Relaxed structures: P63/mmc MoSe2(0001) on F-43m InP(110)

10 cells of MoSe2(0001) on 4 of InP(110), with [1-100] along [001]; the film is strained by +2.7% and +0.6% in the plane and −0.5% along its normal. The learned potential PET-MAD placed the film on the substrate, for up to three pairs of terminations. DFT then relaxed up to 6 Å on each side of the interface, with the rest of the substrate held and the rest of the film rigid, and the same atoms of each slab alone.

The strained slab of P63/mmc MoSe2(0001) alone (40 Mo and 80 Se atoms), relaxed in r2SCAN+rVV10:
120
Lattice="0 5.886 0 -16.6482 0 0 0 0 36" pbc="T T F"
Se -15.41 0.007 6.581
Se -12.081 0.007 6.581
Se -8.751 0.007 6.581
Se -5.421 0.007 6.581
Se -2.092 0.007 6.581
Se -13.746 2.95 6.581
Se -10.416 2.95 6.581
Se -7.086 2.95 6.581
Se -3.756 2.95 6.581
Se -0.427 2.95 6.581
Mo -15.41 1.962 8.218
Mo -12.081 1.963 8.218
Mo -8.751 1.962 8.218
Mo -5.421 1.962 8.218
Mo -2.092 1.962 8.218
Mo -13.745 4.906 8.218
Mo -10.416 4.905 8.218
Mo -7.086 4.905 8.218
Mo -3.757 4.905 8.218
Mo -0.427 4.905 8.218
Se -15.41 0.007 9.857
Se -12.081 0.007 9.857
Se -8.751 0.007 9.857
Se -5.421 0.007 9.857
Se -2.092 0.007 9.857
Se -7.086 2.95 9.857
Se -3.757 2.95 9.857
Se -0.427 2.95 9.857
Se -13.746 2.95 9.857
Se -10.416 2.95 9.857
Se -15.409 1.93 13.096
Se -12.08 1.93 13.096
Se -8.75 1.93 13.096
Se -5.42 1.93 13.096
Se -2.091 1.93 13.096
Se -13.745 4.874 13.096
Se -10.415 4.874 13.096
Se -7.085 4.874 13.096
Se -3.756 4.874 13.096
Se -0.426 4.874 13.096
Mo -13.745 2.917 14.738
Mo -10.415 2.917 14.738
Mo -7.085 2.917 14.738
Mo -3.756 2.917 14.738
Mo -0.426 2.917 14.738
Mo -15.409 5.861 14.738
Mo -12.08 5.861 14.738
Mo -8.75 5.861 14.738
Mo -5.42 5.861 14.738
Mo -2.091 5.861 14.738
Se -15.41 1.93 16.38
Se -12.08 1.93 16.38
Se -8.75 1.93 16.38
Se -5.421 1.93 16.38
Se -2.091 1.93 16.38
Se -13.745 4.873 16.38
Se -10.415 4.873 16.38
Se -7.085 4.873 16.38
Se -3.756 4.873 16.38
Se -0.426 4.873 16.38
Se -13.743 2.917 19.624
Se -10.413 2.917 19.624
Se -7.083 2.917 19.624
Se -3.754 2.917 19.624
Se -0.424 2.917 19.624
Se -15.407 5.86 19.624
Se -12.078 5.86 19.624
Se -8.748 5.86 19.624
Se -5.419 5.86 19.624
Se -2.089 5.86 19.624
Mo -15.407 1.93 21.267
Mo -12.078 1.93 21.267
Mo -8.748 1.93 21.267
Mo -5.419 1.93 21.267
Mo -2.089 1.93 21.267
Mo -13.743 4.873 21.267
Mo -10.413 4.873 21.267
Mo -7.083 4.873 21.267
Mo -3.754 4.873 21.267
Mo -0.424 4.873 21.267
Se -13.743 2.917 22.909
Se -10.413 2.917 22.909
Se -7.084 2.917 22.909
Se -3.754 2.917 22.909
Se -0.424 2.917 22.909
Se -15.408 5.86 22.909
Se -12.078 5.86 22.909
Se -8.748 5.86 22.909
Se -5.419 5.86 22.909
Se -2.089 5.86 22.909
Se -15.406 1.911 26.16
Se -12.076 1.911 26.16
Se -8.747 1.911 26.16
Se -5.417 1.911 26.16
Se -2.087 1.911 26.16
Se -13.741 4.854 26.16
Se -10.412 4.854 26.16
Se -7.082 4.854 26.16
Se -3.752 4.854 26.16
Se -0.423 4.854 26.16
Mo -13.741 2.9 27.792
Mo -10.411 2.9 27.792
Mo -7.081 2.9 27.792
Mo -3.752 2.9 27.792
Mo -0.422 2.9 27.792
Mo -15.405 5.843 27.792
Mo -12.076 5.843 27.792
Mo -8.746 5.843 27.792
Mo -5.416 5.843 27.792
Mo -2.087 5.843 27.792
Se -15.404 1.912 29.429
Se -12.074 1.912 29.429
Se -8.745 1.912 29.429
Se -5.415 1.912 29.429
Se -2.085 1.912 29.429
Se -13.739 4.855 29.429
Se -10.409 4.855 29.429
Se -7.08 4.855 29.429
Se -3.75 4.855 29.429
Se -0.42 4.855 29.429
